Relaxed structures: Fm-3m VH2(110) on P-421m AgYTe2(100)

8 cells of VH2(110) on 3 of AgYTe2(100), with [001] along [01-1]; the film is strained by +4.3% and −4.0% in the plane and +0.0% along its normal. The learned potential PET-MAD placed the film on the substrate, for up to three pairs of terminations. DFT then relaxed up to 6 Å on each side of the interface, with the rest of the substrate held and the rest of the film rigid, and the same atoms of each slab alone.

The interface (21 Ag, 112 H, 42 Te, 56 V and 21 Y atoms), relaxed in r2SCAN+rVV10:
252
Lattice="4.6337 7.1244 0 -9.2674 7.1244 0 0 0 48" pbc="T T F"
Te -1.112 2.335 6.641
Te -5.745 9.46 6.641
Te -1.112 9.46 6.641
Y -3.441 3.375 8.233
Y 1.193 3.375 8.233
Y -3.441 10.5 8.233
Ag -0.832 0.658 8.76
Ag -5.466 7.782 8.76
Ag -0.832 7.782 8.76
Te -5.755 5.102 9.575
Te -1.122 5.102 9.575
Te -5.755 12.227 9.575
Te -7.971 8.648 10.534
Te -3.337 8.648 10.534
Te 1.296 8.648 10.534
Ag -4.678 3.663 11.892
Ag -0.044 3.663 11.892
Y -5.608 7.074 11.891
Y -0.974 7.074 11.891
Y 3.659 7.074 11.891
Ag -4.678 10.788 11.892
Te -3.31 5.682 13.319
Te 1.324 5.682 13.319
Te -3.31 12.807 13.319
Te -1.324 2.12 13.997
Te -5.958 9.245 13.997
Te -1.324 9.245 13.997
Ag 0 0 15.439
Y -3.696 3.562 15.439
Y 0.937 3.562 15.439
Ag -4.634 7.124 15.439
Ag 0 7.124 15.439
Y -3.696 10.687 15.439
Te -5.958 5.004 16.881
Te -1.324 5.004 16.881
Te -5.958 12.129 16.881
Te -7.944 8.566 17.559
Te -3.31 8.566 17.559
Te 1.324 8.566 17.559
Ag -4.634 3.562 19.001
Ag 0 3.562 19.001
Y -5.571 7.124 19.001
Y -0.937 7.124 19.001
Y 3.696 7.124 19.001
Ag -4.634 10.687 19.001
Te -3.31 5.682 20.443
Te 1.324 5.682 20.443
Te -3.31 12.807 20.443
Te -1.324 2.12 21.121
Te -5.958 9.245 21.121
Te -1.324 9.245 21.121
Ag 0 0 22.563
Y -3.696 3.562 22.563
Y 0.937 3.562 22.563
Ag -4.634 7.124 22.563
Ag 0 7.124 22.563
Y -3.696 10.687 22.563
Te -5.958 5.004 24.005
Te -1.324 5.004 24.005
Te -5.958 12.129 24.005
Te -7.944 8.566 24.683
Te -3.31 8.566 24.683
Te 1.324 8.566 24.683
Ag -0.037 3.463 26.128
Y -5.577 7.143 26.135
Y -0.971 7.107 26.112
Y 3.625 7.131 26.121
Ag -4.698 10.616 26.136
Ag -0.074 10.569 26.112
Te -3.314 5.555 27.355
Te -3.35 12.806 27.369
Te 1.282 5.589 27.481
Te -5.746 9.207 28.385
Te -1.304 2.026 28.521
Te -1.004 9.114 28.466
Y -3.297 10.746 29.528
Y 1.046 3.616 29.829
Y -3.638 3.885 29.804
Ag 1.291 7.428 29.985
Ag -8.714 7.717 30.217
Te -5.833 6.007 30.304
Te -5.672 12.367 30.407
Te -1.206 5.713 30.486
Ag -3.418 7.716 30.48
H -0.282 3.365 31.606
H -2.838 10.957 31.91
H -3.802 3.969 32.166
H -7.315 9.279 32.21
H 1.773 7.521 32.283
H -4.202 9.209 32.263
H -0.581 9.214 32.255
H -1.604 2.117 32.398
H -8.812 7.389 32.389
H 0.596 5.677 32.495
V -7.011 7.386 32.535
V -1.762 3.959 32.567
H -6.384 5.639 32.646
V -4.56 5.604 32.648
H -5.209 7.352 32.586
V -0.03 7.393 32.567
H -1.846 7.567 32.564
V -4.474 11.023 32.63
H -6.307 11.121 32.625
V 0.217 2.075 32.652
H -2.759 5.619 32.661
V 2.349 5.775 32.691
V -2.465 9.333 32.659
H -5.116 12.802 32.717
V 0.089 10.198 33.805
H -2.745 3.044 33.867
H -6.413 8.352 33.932
V -4.626 8.383 33.937
H 0.55 8.423 33.908
V 2.312 8.373 33.907
V -6.956 10.087 33.901
H -0.524 1.209 34.017
H 0.564 3.092 34.015
H -5.146 4.734 34.026
V 0.055 4.806 33.998
H 1.83 4.753 34.029
H -7.433 6.525 34.03
H -4.073 6.626 34.029
H -0.527 6.562 34.02
H -5.159 10.104 33.988
H -1.691 10.186 33.981
V -2.306 11.873 34.033
V -4.551 13.754 34.041
H -1.71 4.876 34.092
V -2.312 6.602 34.059
H 2.924 6.688 34.057
H -2.872 8.332 34.053
H -4.054 11.975 34.056
H -1.776 2.126 35.434
H -4.079 3.895 35.412
H -5.13 7.457 35.449
H 1.812 7.489 35.44
H -0.48 9.311 35.382
H -6.417 11.041 35.443
V 0.023 2.138 35.478
V -2.292 3.889 35.472
H -0.505 3.898 35.478
H -6.389 5.7 35.474
V -4.599 5.685 35.483
H -2.826 5.652 35.5
H 0.559 5.745 35.504
V 2.356 5.709 35.489
H -8.689 7.524 35.519
V -6.904 7.472 35.48
H -1.747 7.522 35.5
V 0.031 7.517 35.451
H -7.456 9.238 35.461
H -4.081 9.264 35.47
V -2.275 9.266 35.472
V -4.63 11.032 35.484
H -2.845 10.997 35.509
H -5.139 12.801 35.477
H -0.528 1.234 36.954
H -2.845 3.015 36.954
H 0.55 3.046 36.954
H -5.162 4.796 36.954
H -1.767 4.827 36.954
V 0.01 4.811 36.953
H 1.789 4.796 36.954
H -7.479 6.577 36.954
H -4.084 6.609 36.954
V -2.306 6.592 36.953
H -0.528 6.577 36.954
H 2.867 6.609 36.954
H -6.401 8.39 36.954
V -4.623 8.373 36.953
H -2.845 8.358 36.954
H 0.55 8.39 36.954
V 2.327 8.373 36.953
H -5.162 10.139 36.954
V -6.94 10.154 36.953
H -1.767 10.171 36.954
V 0.01 10.154 36.953
V -2.306 11.935 36.953
H -4.084 11.952 36.954
V -4.623 13.716 36.953
H -1.771 2.139 38.415
V 0.031 2.131 38.405
H -4.088 3.92 38.415
V -2.286 3.912 38.405
H -0.503 3.924 38.422
H -6.405 5.702 38.415
V -4.603 5.693 38.405
H -2.82 5.705 38.422
H 0.545 5.702 38.415
V 2.348 5.693 38.405
H -8.722 7.483 38.415
V -6.92 7.474 38.405
H -5.137 7.486 38.422
H -1.771 7.483 38.415
V 0.031 7.474 38.405
H 1.814 7.486 38.422
H -7.453 9.268 38.422
H -4.088 9.264 38.415
V -2.286 9.255 38.405
H -0.503 9.268 38.422
H -6.405 11.045 38.415
V -4.603 11.037 38.405
H -2.82 11.049 38.422
H -5.137 12.83 38.422
H -0.546 1.16 39.844
H -2.863 2.942 39.844
H 0.614 3.163 39.776
H -5.18 4.723 39.844
H 1.77 4.723 39.844
H -1.703 4.944 39.776
H -7.497 6.504 39.844
H -0.547 6.504 39.844
H -4.02 6.726 39.776
H 2.931 6.726 39.776
H -2.863 8.285 39.844
H -6.336 8.507 39.776
H 0.614 8.507 39.776
H -5.18 10.066 39.844
H -1.703 10.288 39.776
H -4.02 12.069 39.776
V 0.017 4.83 39.965
V -2.3 6.611 39.965
V -4.617 8.392 39.965
V 2.334 8.392 39.965
V -6.934 10.174 39.965
V 0.017 10.174 39.965
V -2.3 11.955 39.965
V -4.617 13.736 39.965
V 0.272 2.055 41.014
V -2.045 3.836 41.014
V -4.362 5.617 41.014
V 2.589 5.617 41.014
V -6.679 7.398 41.014
V 0.272 7.398 41.014
V -2.045 9.179 41.014
V -4.362 10.96 41.014
H -1.568 2.136 41.437
H -3.885 3.918 41.437
H -6.201 5.699 41.437
H 0.749 5.699 41.437
H -8.518 7.48 41.437
H -1.568 7.48 41.437
H -3.885 9.261 41.437
H -6.201 11.042 41.437
H -0.307 3.808 41.49
H -2.624 5.589 41.49
H -4.941 7.37 41.49
H 2.01 7.37 41.49
H -7.257 9.151 41.49
H -0.307 9.151 41.49
H -2.624 10.932 41.49
H -4.941 12.713 41.49

The strained slab of Fm-3m VH2(110) alone (112 H and 56 V atoms), relaxed in r2SCAN+rVV10:
168
Lattice="4.6337 7.1244 0 -9.2674 7.1244 0 0 0 22.4" pbc="T T F"
H -5.089 7.456 6.548
H -1.709 2.205 6.629
H -0.461 3.893 6.556
H -4.028 3.985 6.625
H -2.776 5.675 6.552
H -6.342 5.766 6.625
H -8.655 7.548 6.63
H -7.408 9.237 6.553
H 0.611 5.783 6.709
H 1.841 7.439 6.684
H -1.706 7.565 6.71
H -0.476 9.219 6.684
H -4.022 9.347 6.71
H -2.794 11.001 6.686
H -6.34 11.128 6.708
H -5.109 12.784 6.684
V 0.085 2.161 6.957
V -2.236 3.943 6.954
V -4.549 5.723 6.951
V -6.861 7.505 6.953
V 2.392 5.718 7.172
V 0.075 7.498 7.173
V -2.242 9.279 7.174
V -4.56 11.061 7.173
V -0.021 4.788 8.163
V -2.339 6.569 8.163
V -4.657 8.348 8.162
V 2.387 8.415 8.176
V -6.97 10.132 8.162
V 0.07 10.197 8.176
V -2.245 11.979 8.177
V -4.563 13.759 8.177
H -0.49 1.221 8.259
H -2.807 3.003 8.259
H 0.553 3.091 8.294
H 1.719 4.683 8.342
H -5.122 4.786 8.258
H -1.765 4.871 8.293
H -0.599 6.463 8.343
H -7.439 6.567 8.257
H -4.084 6.65 8.293
H -2.916 8.244 8.342
H -6.4 8.434 8.295
H -5.231 10.025 8.343
H 2.977 6.752 8.381
H 0.659 8.534 8.381
H -1.658 10.316 8.381
H -3.973 12.096 8.38
H -1.767 2.147 9.716
V 0.023 2.137 9.717
H -4.084 3.928 9.716
V -2.294 3.918 9.718
H -0.51 3.916 9.708
H -6.401 5.71 9.716
V -4.611 5.699 9.72
H -2.827 5.697 9.709
H 0.53 5.683 9.715
V 2.338 5.704 9.686
H -8.717 7.49 9.716
V -6.928 7.48 9.719
H -5.144 7.478 9.709
H -1.787 7.464 9.715
V 0.021 7.485 9.686
H 1.823 7.502 9.715
H -4.104 9.245 9.715
H -7.46 9.259 9.708
V -2.295 9.266 9.685
H -0.493 9.283 9.715
H -6.42 11.026 9.715
V -4.612 11.047 9.686
H -2.809 11.065 9.714
H -5.127 12.845 9.715
H -0.527 1.235 11.213
H -2.844 3.016 11.213
H 0.551 3.048 11.213
H -5.161 4.797 11.213
H -1.766 4.829 11.213
V 0.011 4.812 11.212
H 1.79 4.797 11.213
H -7.478 6.578 11.213
H -4.083 6.61 11.213
V -2.305 6.593 11.212
H -0.527 6.578 11.213
H 2.868 6.61 11.213
H -6.4 8.391 11.213
V -4.622 8.374 11.212
H -2.844 8.36 11.213
H 0.551 8.391 11.213
V 2.328 8.374 11.212
H -5.161 10.141 11.213
V -6.939 10.155 11.212
H -1.766 10.172 11.213
V 0.011 10.155 11.212
V -2.305 11.936 11.212
H -4.083 11.953 11.213
V -4.622 13.717 11.212
H -1.771 2.141 12.675
V 0.032 2.132 12.664
H -4.087 3.922 12.675
V -2.285 3.913 12.664
H -0.502 3.926 12.681
H -6.404 5.703 12.675
V -4.602 5.695 12.664
H -2.819 5.707 12.681
H 0.546 5.703 12.675
V 2.349 5.695 12.664
H -8.721 7.484 12.675
V -6.919 7.476 12.664
H -5.136 7.488 12.681
H -1.771 7.484 12.675
V 0.032 7.476 12.664
H 1.815 7.488 12.681
H -7.452 9.269 12.681
H -4.087 9.265 12.675
V -2.285 9.257 12.664
H -0.502 9.269 12.681
H -6.404 11.046 12.675
V -4.602 11.038 12.664
H -2.819 11.05 12.681
H -5.136 12.831 12.681
H 0.615 3.165 14.035
H -1.702 4.946 14.035
H -4.019 6.727 14.035
H 2.932 6.727 14.035
H -6.335 8.508 14.035
H 0.615 8.508 14.035
H -1.702 10.289 14.035
H -4.019 12.07 14.035
H -0.546 1.162 14.103
H -2.862 2.943 14.103
H -5.179 4.724 14.103
H 1.771 4.724 14.103
H -7.496 6.505 14.103
H -0.546 6.505 14.103
H -2.862 8.286 14.103
H -5.179 10.067 14.103
V 0.018 4.832 14.225
V -2.299 6.613 14.225
V -4.616 8.394 14.225
V 2.335 8.394 14.225
V -6.933 10.175 14.225
V 0.018 10.175 14.225
V -2.299 11.956 14.225
V -4.616 13.737 14.225
V 0.273 2.056 15.273
V -2.044 3.837 15.273
V -4.361 5.618 15.273
V 2.59 5.618 15.273
V -6.678 7.399 15.273
V 0.273 7.399 15.273
V -2.044 9.18 15.273
V -4.361 10.961 15.273
H -1.567 2.138 15.696
H -0.306 3.809 15.749
H -3.884 3.919 15.696
H -2.623 5.59 15.749
H -6.2 5.7 15.696
H 0.75 5.7 15.696
H -4.94 7.372 15.749
H 2.011 7.372 15.749
H -8.517 7.481 15.696
H -1.567 7.481 15.696
H -7.256 9.153 15.749
H -0.306 9.153 15.749
H -3.884 9.262 15.696
H -2.623 10.934 15.749
H -6.2 11.043 15.696
H -4.94 12.715 15.749
